Relaxed crystal structures

Ca(PF6)2 (P-4m2), relaxed in r2SCAN+rVV10:
{"group": "P-4m2", "cell": {"a": 5.118, "c": 7.268}, "sites": [["Ca", "1a", 0, 0, 0], ["P", "2g", 0, 0.5, 0.2537], ["F", "2g", 0, 0.5, 0.0209], ["F", "2g", 0, 0.5, 0.4674], ["F", "8l", 0.2203, 0.2743, 0.2398]]}

SrCaP2 (P-62m), relaxed in r2SCAN+rVV10:
{"group": "P-62m", "cell": {"a": 7.794, "c": 5.924}, "sites": [["Sr", "3f", 0.3618, 0, 0], ["Ca", "3g", 0.6927, 0, 0.5], ["P", "2e", 0, 0, 0.194], ["P", "4h", "1/3", "2/3", 0.3093]]}
